Relaxed structures: Fm-3m Ag(111) on P63/mmc Ti3Al(0001)

4 cells of Ag(111) on 1 of Ti3Al(0001), with [1-10] along [11-20]; the film is strained by −0.6% and −0.6% in the plane and +0.6% along its normal. The learned potential PET-MAD placed the film on the substrate, for up to three pairs of terminations. DFT then relaxed up to 6 Å on each side of the interface, with the rest of the substrate held and the rest of the film rigid, and the same atoms of each slab alone.

The strained slab of Fm-3m Ag(111) alone (Ag20), relaxed in r2SCAN+rVV10:
20
Lattice="5.7405 0 0 -2.8702 4.9714 0 0 0 23.04" pbc="T T F"
Ag 1.42 2.483 6.782
Ag 4.288 2.483 6.789
Ag -0.016 4.968 6.785
Ag 2.855 4.968 6.786
Ag -0.003 1.649 9.164
Ag 2.866 1.645 9.165
Ag -1.438 4.134 9.162
Ag 1.433 4.133 9.162
Ag 1.435 0.82 11.523
Ag 4.305 0.82 11.523
Ag 0 3.306 11.523
Ag 2.87 3.306 11.523
Ag 1.436 2.474 13.885
Ag 4.307 2.474 13.885
Ag 0.001 4.959 13.885
Ag 2.872 4.959 13.885
Ag 0.001 1.648 16.258
Ag 2.872 1.648 16.258
Ag -1.434 4.133 16.258
Ag 1.437 4.133 16.258
